Relaxed structures from a DFT study of amorphous Ta45Si30N25; melt-quenched

They can include metastable forms, forms that only their symmetry keeps from distorting, and reference structures, such as a clean host or a free molecule. Many lattices were held, and may come from another functional. Learned potentials proposed many of the starting structures, and made any amorphous part.

A cell of the glass (35 N, 42 Si and 63 Ta atoms), relaxed in PBEsol with its volume free:
140
Lattice="12.5267 0 0 0 12.5267 0 0 0 12.5267" pbc="T T T"
Si 4.624 11.95 0.081
Si 9.87 0.042 0.331
Si 0.757 7.588 0.304
N 10.351 6.22 0.429
Ta 7.809 9.073 0.647
N 5.636 8.941 0.764
Si 3.083 7.69 0.94
Ta 7.214 1.255 1.023
Si 4.45 5.618 1.075
Ta 10.797 8.113 1.093
Ta 1.921 12.44 1.061
Ta 0.7 2.724 1.263
Ta 3.857 3.167 1.294
N 5.859 2.819 1.396
Ta 8.407 6.315 1.464
Ta 10.85 4.456 1.568
Ta 4.051 10.015 1.758
Si 8.545 3.584 1.879
Ta 1.81 5.599 1.874
Ta 0.659 9.89 1.944
Si 8.22 11.385 1.902
N 9.036 8.277 2.213
Si 10.833 10.854 2.228
Si 4.304 0.183 2.357
N 1.096 1.11 2.491
Ta 5.671 7.614 2.486
N 11.698 2.865 2.63
N 2.11 3.639 2.592
Ta 6.268 4.458 2.835
Si 0.175 7.517 2.8
Ta 10.003 1.691 2.926
N 7.186 6.362 3.091
Si 7.798 9.297 3.297
Si 6.518 12.438 3.332
Ta 2.638 8.275 3.397
N 10.677 12.292 3.352
Si 7.439 2.108 3.584
Si 9.866 5.505 3.628
Si 4.025 5.781 3.559
N 4.71 9.011 3.602
Si 2.327 10.989 3.551
Ta 0.163 12.324 3.695
Ta 2.308 2.03 3.914
Ta 10.333 8.355 3.895
Si 4.711 3.09 4.286
Ta 9.237 11.221 4.399
Ta 11.546 3.724 4.538
Ta 4.783 10.882 4.499
Ta 1.764 4.916 4.61
Si 12 6.345 4.696
N 10.269 2.249 4.829
Si 7.909 4.587 4.937
N 0.848 3.027 4.97
Ta 7.25 7.062 5.013
Ta 0.192 9.799 5.143
N 10.665 10.05 5.127
Si 4.495 0.872 5.153
Ta 4.306 7.627 5.435
Si 1.577 7.39 5.523
N 8.959 8.077 5.51
Si 2.696 9.677 5.657
N 0.146 12.079 5.726
Ta 2.217 12.196 5.853
Ta 8.826 1.529 5.999
N 7.71 3.26 6.026
Ta 9.785 6.174 6.02
N 8.431 11.993 6.038
N 5.91 10.285 6.141
Si 3.333 3.524 6.188
Si 5.455 5.455 6.179
Ta 6.479 12.158 6.691
Ta 5.801 2.778 6.77
Si 6.249 8.631 6.798
Ta 10.235 8.986 6.884
Si 10.758 3.994 7.029
Ta 0.869 3.177 7.123
N 12.258 9.605 7.139
N 10.407 0.932 7.185
Ta 0.034 5.943 7.184
Ta 2.882 5.873 7.232
Si 3.958 0.861 7.473
N 11.02 7.268 7.46
Ta 4.248 10.234 7.547
Ta 12.276 0.249 7.616
Si 7.653 6.657 7.693
Ta 1.511 8.714 7.701
Ta 8.295 4.015 7.897
Ta 9.298 12.001 8.148
N 7.361 10.966 8.241
N 5.063 12.102 8.212
Si 8.079 9.341 8.307
Si 7.6 1.498 8.377
Si 1.917 11.353 8.368
Si 5.671 4.724 8.463
N 1.402 6.843 8.599
Ta 3.599 3.119 8.711
N 9.854 9.974 8.722
Ta 10.232 2.233 8.835
Si 1.724 1.405 8.882
Ta 10.089 6.206 8.921
N 3.772 5.37 9.022
Ta 5.093 7.356 8.978
Ta 11.91 10.379 9.01
Si 11.854 4.321 9.169
Ta 1.701 5.089 9.718
Si 3.19 9.301 9.658
Si 6.556 11.5 9.743
Ta 3.868 12.091 9.934
Ta 7.273 5.747 10.044
N 4.463 1.604 10.105
Ta 6.122 2.671 10.062
Ta 0.59 7.902 10.237
Si 7.189 8.495 10.306
Si 10.988 0.14 10.352
Si 9.268 4.173 10.368
N 11.151 7.262 10.377
Ta 8.33 0.643 10.684
Ta 9.232 10.387 10.697
Ta 12.507 2.487 10.83
N 0.461 10.075 10.771
Ta 1.082 12.218 10.805
Ta 4.409 4.923 10.95
Si 3.461 7.437 11.072
Ta 2.851 2.113 11.379
Ta 9.269 7.258 11.407
Ta 5.176 9.775 11.371
Ta 11.827 5.578 11.583
N 7.384 2.239 11.655
N 3.115 0.089 11.871
Ta 2.106 9.742 12.001
Si 2.008 4.482 12.13
N 7.74 5.87 12.098
N 9.946 9.205 12.142
N 0.932 1.277 12.24
Ta 5.994 7.115 12.179
Ta 11.592 10.57 12.221
Si 7.183 11.441 12.19
Ta 9.63 2.542 12.27
N 11.604 3.457 12.395
Ta 6.77 4.063 12.485

A cell of the glass (35 N, 42 Si and 63 Ta atoms), relaxed in PBEsol with its volume free:
140
Lattice="12.4811 0 0 0 12.4811 0 0 0 12.4811" pbc="T T T"
Ta 2.621 11.682 0.173
Ta 7.127 9.269 0.291
Ta 7.825 1.883 0.439
N 7.644 7.145 0.362
Si 8.009 11.702 0.466
N 7.797 3.974 0.649
N 5.452 5.308 0.653
Si 4.683 8.548 0.938
Ta 1.903 8.936 0.88
Ta 3.489 6.222 0.971
N 11.904 1.616 1.209
N 2.915 4.3 1.167
Si 11.528 9.424 1.319
Ta 9.254 8.015 1.431
Ta 10.194 0.378 1.529
Ta 0.91 4.541 1.48
Ta 9.312 4.888 1.767
N 7.082 10.746 1.815
Si 0.528 11.152 1.759
Ta 5.054 10.857 1.86
Ta 6.368 4.032 2.035
Ta 6.327 6.806 1.991
Ta 11.852 6.939 2.023
Si 5.804 1.491 2.063
Si 3.659 0.425 2.202
Ta 1.211 1.172 2.237
Ta 3.51 2.893 2.445
N 11.424 4.975 2.483
Ta 11.356 2.915 2.728
Si 1.866 6.788 2.823
Si 2.664 10.557 2.793
Si 8.811 2.273 2.923
Si 9.898 10.605 2.899
Ta 7.789 12.299 3.078
N 0.953 3.108 3.287
Ta 7.659 9.411 3.432
Ta 4.138 8.285 3.472
Si 8.287 6.604 3.616
Ta 0.815 8.999 3.655
N 4.335 10.527 3.739
N 3.423 4.318 3.914
Si 4.724 5.587 3.857
Si 10.221 8.142 3.863
Si 10.268 0.513 4.159
Si 8.101 4.194 4.245
Si 0.877 11.614 4.223
Ta 5.309 0.164 4.449
Ta 10.524 5.377 4.393
Si 2.829 0.981 4.576
N 7.039 11.1 4.719
Si 6.338 7.713 4.824
Ta 0.231 1.506 4.863
Ta 1.558 4.253 4.855
Si 11.414 10.154 4.914
Si 2.535 6.952 5.141
Si 10.404 2.784 5.16
Ta 4.323 2.988 5.285
Ta 7.97 1.664 5.409
N 0.066 5.5 5.356
Ta 3.094 10.598 5.393
N 6.061 2.047 5.488
N 5.133 5.062 5.511
Ta 9.034 10.994 5.525
N 1.321 8.2 5.587
Ta 11.802 7.47 5.768
Ta 8.777 7.446 6.085
Si 4.294 8.324 6.224
N 4.723 11.717 6.21
N 0.83 3.022 6.338
N 10.383 6.093 6.397
Si 11.232 12.157 6.394
N 8.239 0.132 6.601
Ta 6.576 4.011 6.567
Ta 9.331 4.417 6.839
N 7.689 5.753 6.771
Ta 6.625 11.391 6.924
Si 1.32 11.906 6.922
Ta 3.915 5.478 7.094
Si 10.608 9.379 7.065
Ta 2.367 1.929 7.222
Si 6.521 8.85 7.203
Ta 12.443 5.143 7.4
Ta 11.954 1.855 7.468
Ta 0.898 9.121 7.478
Si 3.757 12.105 7.637
N 1.995 5.373 7.713
N 11.094 3.654 7.751
Si 4.66 2.798 7.912
N 12.43 7.199 7.895
Ta 9.293 0.254 8.292
N 5.321 6.193 8.311
Ta 7.272 6.717 8.535
N 2.458 8.423 8.473
Si 7.747 2.838 8.581
Ta 8.679 9.579 8.604
N 1.04 10.879 8.565
Si 6.428 0.815 8.791
Si 5.101 10.506 8.826
Ta 4.391 7.898 9.019
Ta 2.627 3.951 9.199
Si 9.764 5.708 9.189
Ta 11.444 10.827 9.175
Ta 10.158 2.951 9.43
Ta 1.473 6.687 9.38
N 2.265 1.934 9.527
Ta 11.261 7.967 9.473
Ta 5.609 4.536 9.558
N 0.643 4.698 9.643
Ta 1.486 0.063 9.715
Si 11.594 0.899 9.767
N 9.329 11.162 9.828
Ta 4.117 0.984 10.144
Si 6.727 8.86 10.141
Ta 2.05 9.719 10.085
Ta 7.219 11.393 10.38
N 7.119 5.734 10.464
Ta 0.632 2.81 10.626
N 3.108 11.506 10.629
Si 3.499 5.73 10.742
Si 6.175 2.329 10.974
Ta 11.611 5.333 10.972
Ta 8.648 7.256 10.996
Ta 9.576 0.431 11.118
Ta 8.393 4.306 11.232
N 9.139 2.395 11.293
Ta 4.688 10.154 11.312
Si 12.387 9.524 11.388
Si 3.299 7.946 11.454
Ta 5.783 6.86 11.65
Ta 9.77 10.017 11.591
Ta 4.25 3.783 12.131
Si 11.014 7.604 12.053
Ta 12.411 0.312 12.156
N 0.198 3.949 12.239
Si 5.554 0.169 12.278
N 10.093 4.871 12.345
Si 1.106 6.707 12.26
Si 2.498 1.785 12.402
Ta 10.844 2.879 12.385
N 10.687 11.675 12.384

A cell of the glass (35 N, 42 Si and 63 Ta atoms), relaxed in PBEsol with its volume free:
140
Lattice="12.5555 0 0 0 12.5555 0 0 0 12.5555" pbc="T T T"
Ta 6.278 8.718 0.168
Ta 11.165 0.54 0.416
Si 11.21 5.638 0.4
Si 1.439 9.057 0.491
Ta 4.915 11.619 0.477
Ta 6.054 5.701 0.646
N 2.255 6.256 0.617
N 4.403 9.576 0.744
N 4.57 1.051 0.877
Ta 1.389 1.718 0.946
Ta 9.165 9.343 0.886
Si 8.886 2.073 1.129
Si 9.006 11.998 1.066
N 0.684 3.553 1.194
Ta 3.707 7.618 1.23
Ta 0.793 11.342 1.235
Ta 4.353 3.117 1.353
Ta 8.825 4.829 1.427
Ta 11.309 3.038 1.72
N 5.802 7.485 1.737
Si 6.84 3.228 1.752
Ta 0.842 5.485 1.89
Ta 12.083 8.248 1.926
Si 9.731 7.161 2.04
Si 10.981 10.861 1.963
N 2.692 2.338 2.264
N 2.369 12.123 2.267
Ta 3.269 10.232 2.405
N 5.089 11.377 2.613
Ta 7.248 11.02 2.65
Ta 3.954 0.707 2.824
Si 12.281 0.757 2.811
Si 7.755 8.482 2.797
Si 4.506 5.131 2.97
N 0.739 7.18 3.112
Si 10.814 5.154 3.184
N 3.296 8.276 3.233
Ta 9.729 0.356 3.316
Si 7.106 0.905 3.388
Si 6.901 5.165 3.539
Si 0.296 10.038 3.587
Ta 8.688 3.075 3.698
N 1.389 4.719 3.731
Ta 5.323 7.525 3.723
Ta 2.85 3.388 3.956
Ta 2.508 6.497 4.033
Ta 9.988 9.658 4.023
Ta 5.756 2.893 4.201
Si 11.184 2.65 4.271
Ta 1.665 12.092 4.366
N 2.731 1.271 4.542
Ta 8.878 6.665 4.472
Ta 5.091 11.125 4.69
N 10.573 7.79 4.819
N 10.165 11.534 4.944
Ta 12.551 7.831 4.994
Ta 2.922 9.355 5.097
N 5.035 9.065 5.151
Ta 7.16 9.161 5.193
Si 8.141 11.463 5.183
Si 12.253 0.883 5.298
Si 10.058 4.488 5.337
Ta 0.162 4.666 5.347
N 4.081 3.213 5.593
Si 7.467 1.659 5.79
Ta 4.695 5.179 5.807
Si 6.796 6.675 5.919
Ta 11.923 10.751 5.853
Ta 7.576 4.285 6.127
N 1.628 10.762 6.053
N 4.993 12.465 6.148
Ta 2.005 2.09 6.276
Ta 9.826 0.447 6.43
Si 2.657 7.041 6.491
N 12.348 6.26 6.597
Ta 4.923 1.842 6.825
Ta 10.153 8.308 6.801
N 12.21 8.945 6.865
Ta 3.175 11.931 6.958
Si 9.492 2.89 7.115
Ta 5.067 8.176 7.06
Si 12.254 3.008 7.337
Ta 10.523 5.648 7.56
Ta 6.038 11.425 7.644
Ta 0.225 0.3 7.67
Si 7.557 9.285 7.656
Si 0.243 7.417 7.92
N 2.956 2.598 7.959
Ta 1.214 10.001 7.986
Si 3.943 5.899 8.175
N 9.269 9.516 8.184
N 10.754 12.202 8.156
Si 6.269 4.754 8.266
Ta 7.485 1.56 8.389
Si 3.846 9.98 8.469
N 6.646 8.045 8.553
Ta 8.791 11.508 8.632
N 1.835 11.882 8.597
N 5.571 2.182 8.746
N 11.183 7.44 8.696
N 9.006 6.214 8.828
Ta 10.625 1.684 9.052
Ta 2.504 7.748 9.122
Si 4.635 0.663 9.245
Ta 8.724 4.174 9.175
Ta 4.148 3.568 9.265
Ta 1.438 2.522 9.403
Si 11.624 4.114 9.475
N 0.06 0.937 9.594
N 12.312 10.126 9.601
Ta 10.47 9.17 9.788
Si 1.907 5.216 9.895
Ta 5.867 9.47 9.873
Ta 7.49 6.845 9.993
Si 6.532 12.061 10.132
Ta 11.356 11.932 10.28
Si 5.435 5.433 10.433
Ta 10.435 6.216 10.436
N 9.538 11.035 10.515
Si 0.921 9.176 10.581
Ta 1.644 12.414 10.566
Si 7.575 2.547 10.762
Si 8.216 9.209 11.011
N 10.616 1.283 11.119
Ta 8.757 0.342 11.21
Si 4.509 7.447 11.151
Ta 3.311 9.832 11.446
N 1.605 2.012 11.463
Ta 3.675 1.482 11.562
Ta 10.175 3.24 11.642
Si 5.535 3.338 11.63
Si 8.03 4.789 11.558
N 3.385 11.909 11.603
Ta 0.889 6.844 11.743
Ta 0.374 3.943 11.761
N 0.093 11.946 11.953
Ta 3.462 5.079 12.062
Si 11.044 8.089 12.078
Si 8.496 7.051 12.441
Si 7.252 11.116 12.376
